Relaxed structures: I4/mcm Zr2Ni(101) on P-3m1 PtS2(0001)

3 cells of Zr2Ni(101) on 7 of PtS2(0001), with [010] along [1-100]; the film is strained by −0.1% and −4.5% in the plane and +3.0% along its normal. The learned potential PET-MAD placed the film on the substrate, for up to three pairs of terminations. DFT then relaxed up to 6 Å on each side of the interface, with the rest of the substrate held and the rest of the film rigid, and the same atoms of each slab alone.

The interface (18 Ni, 35 Pt, 70 S and 36 Zr atoms), relaxed in r2SCAN+rVV10:
159
Lattice="0 6.1594 0 -12.4464 -3.0797 0 0 0 50.4" pbc="T T F"
S -10.672 -2.06 7.147
S -8.894 1.02 7.147
S -5.338 1.02 7.147
S -1.782 1.02 7.147
S -7.116 4.1 7.147
S -3.56 4.1 7.147
S -0.004 4.1 7.147
Pt -10.672 -0.008 8.383
Pt -7.116 -0.008 8.383
Pt -3.56 -0.008 8.383
Pt -8.894 3.072 8.383
Pt -5.338 3.072 8.383
Pt -1.782 3.072 8.383
Pt -0.004 6.152 8.383
S -8.895 -1.031 9.596
S -5.338 -1.031 9.596
S -10.672 2.048 9.596
S -7.116 2.048 9.596
S -3.56 2.048 9.596
S -0.004 2.048 9.596
S -1.782 5.128 9.596
S -10.668 -2.053 12.23
S -8.89 1.027 12.23
S -5.334 1.027 12.23
S -1.778 1.027 12.23
S -7.112 4.106 12.23
S -3.556 4.106 12.23
S 0 4.106 12.23
Pt -10.668 0 13.455
Pt -7.112 0 13.455
Pt -3.556 0 13.455
Pt 0 0 13.455
Pt -8.89 3.08 13.455
Pt -5.334 3.08 13.455
Pt -1.778 3.08 13.455
S -8.89 -1.027 14.68
S -5.334 -1.027 14.68
S -10.668 2.053 14.68
S -7.112 2.053 14.68
S -3.556 2.053 14.68
S 0 2.053 14.68
S -1.778 5.133 14.68
S -10.668 -2.053 17.323
S -8.89 1.027 17.323
S -5.334 1.027 17.323
S -1.778 1.027 17.323
S -7.112 4.106 17.323
S -3.556 4.106 17.323
S 0 4.106 17.323
Pt -10.668 0 18.548
Pt -7.112 0 18.548
Pt -3.556 0 18.548
Pt 0 0 18.548
Pt -8.89 3.08 18.548
Pt -5.334 3.08 18.548
Pt -1.778 3.08 18.548
S -8.89 -1.027 19.773
S -5.334 -1.027 19.773
S -10.668 2.053 19.773
S -7.112 2.053 19.773
S -3.556 2.053 19.773
S 0 2.053 19.773
S -1.778 5.133 19.773
S -10.668 -2.053 22.417
S -8.89 1.027 22.417
S -5.334 1.027 22.417
S -1.778 1.027 22.417
S -7.112 4.106 22.417
S -3.556 4.106 22.417
S 0 4.106 22.417
Pt -10.668 0 23.642
Pt -7.112 0 23.642
Pt -3.556 0 23.642
Pt 0 0 23.642
Pt -8.89 3.08 23.642
Pt -5.334 3.08 23.642
Pt -1.778 3.08 23.642
S -8.89 -1.027 24.867
S -5.334 -1.027 24.867
S -10.668 2.053 24.867
S -7.112 2.053 24.867
S -3.556 2.053 24.867
S 0 2.053 24.867
S -1.778 5.133 24.867
S -4.823 0.581 27.436
S -12.355 1.085 27.678
S -7.372 4.121 27.747
S -10.671 -1.973 27.822
S -8.977 1.122 27.887
Pt -6.971 0.208 28.012
S -1.629 1.363 27.982
Pt -5.744 2.547 28.056
Pt -1.955 3.548 28.419
Pt -3.169 -0.176 28.816
S -4.142 3.864 28.926
Pt -12.353 -2.837 29.111
Pt -10.804 -0.031 29.053
Pt -8.976 3.149 29.162
S -10.692 1.983 30.387
S -7.303 2.346 30.627
S -9.307 -1.037 30.678
S -1.488 -0.358 30.785
S -3.964 1.592 31.02
Zr -3.188 3.878 31.209
S -5.359 -1.012 31.819
Zr -11.741 -2.353 31.895
Zr -7.518 0.306 31.938
S -0.838 2.74 31.889
Zr -10.804 0.651 32.637
Ni -0.884 4.808 32.702
Ni -9.355 -1.643 32.801
Ni -5.134 1.519 32.781
Zr -2.4 0.794 32.859
Zr -6.796 3.389 32.873
Zr -4.985 -0.551 34.352
Zr -9.249 2.541 34.431
Zr -0.832 2.808 34.452
Ni -2.56 4.808 34.644
Ni -10.886 -1.358 34.656
Ni -6.702 1.508 34.686
Zr -8.318 -0.519 34.948
Zr -12.395 2.757 34.932
Zr -4.131 2.622 34.97
Zr -10.806 0.619 36.422
Zr -2.491 0.653 36.396
Zr -6.638 3.618 36.387
Ni -12.425 -1.436 36.797
Ni -8.273 1.548 36.767
Ni -4.13 4.674 36.754
Zr -5.735 0.6 37.135
Zr -9.892 3.698 37.142
Zr -1.621 3.763 37.172
Zr -8.228 -0.441 38.514
Zr -12.377 2.639 38.514
Zr -4.079 2.639 38.514
Ni -9.847 1.641 38.858
Ni -1.549 1.641 38.858
Ni -5.698 4.721 38.858
Zr -11.479 -0.437 39.239
Zr -3.181 -0.437 39.239
Zr -7.33 2.643 39.239
Zr -5.672 0.617 40.646
Zr -9.821 3.697 40.646
Zr -1.523 3.697 40.646
Ni -7.259 -1.464 40.974
Ni -11.408 1.615 40.974
Ni -3.11 1.615 40.974
Zr -8.923 0.613 41.314
Zr -0.625 0.613 41.314
Zr -4.774 3.693 41.314
Zr -11.493 -0.449 42.659
Zr -3.196 -0.449 42.659
Zr -7.345 2.631 42.659
Ni -9 -1.515 42.969
Ni -4.851 1.564 42.969
Ni -0.702 4.644 42.969
Zr -6.528 -0.513 43.3
Zr -10.677 2.567 43.3
Zr -2.379 2.567 43.3

The strained slab of I4/mcm Zr2Ni(101) alone (18 Ni and 36 Zr atoms), relaxed in r2SCAN+rVV10:
54
Lattice="0 6.1594 0 -12.4464 -3.0797 0 0 0 24" pbc="T T F"
Zr -11.507 -2.338 6.494
Zr -7.358 0.741 6.494
Zr -3.209 3.821 6.494
Ni -9.119 -1.342 6.853
Ni -4.97 1.737 6.853
Ni -0.821 4.817 6.853
Zr -10.787 0.669 7.133
Zr -2.489 0.669 7.132
Zr -6.638 3.749 7.133
Zr -5.037 -0.427 8.516
Zr -9.185 2.653 8.515
Zr -0.888 2.653 8.515
Ni -10.848 -1.408 8.834
Ni -6.699 1.672 8.834
Ni -2.55 4.752 8.834
Zr -8.307 -0.416 9.168
Zr -4.159 2.663 9.168
Zr -0.01 5.743 9.168
Zr -10.809 0.616 10.583
Zr -2.511 0.616 10.584
Zr -6.66 3.696 10.583
Ni -12.415 -1.47 10.956
Ni -8.267 1.61 10.956
Ni -4.118 4.69 10.956
Zr -5.75 0.621 11.31
Zr -9.899 3.7 11.31
Zr -1.601 3.7 11.309
Zr -8.222 -0.45 12.685
Zr -12.371 2.629 12.685
Zr -4.073 2.629 12.685
Ni -9.84 1.631 13.029
Ni -1.543 1.631 13.029
Ni -5.691 4.711 13.029
Zr -11.473 -0.446 13.41
Zr -3.175 -0.446 13.41
Zr -7.324 2.633 13.41
Zr -5.665 0.607 14.817
Zr -9.814 3.687 14.817
Zr -1.517 3.687 14.817
Ni -7.253 -1.474 15.146
Ni -11.402 1.606 15.146
Ni -3.104 1.606 15.146
Zr -8.917 0.603 15.485
Zr -0.619 0.604 15.485
Zr -4.768 3.683 15.485
Zr -11.487 -0.458 16.831
Zr -3.189 -0.458 16.831
Zr -7.338 2.622 16.831
Ni -8.993 -1.525 17.141
Ni -4.845 1.555 17.141
Ni -0.696 4.635 17.141
Zr -6.522 -0.522 17.472
Zr -10.67 2.557 17.472
Zr -2.373 2.557 17.472
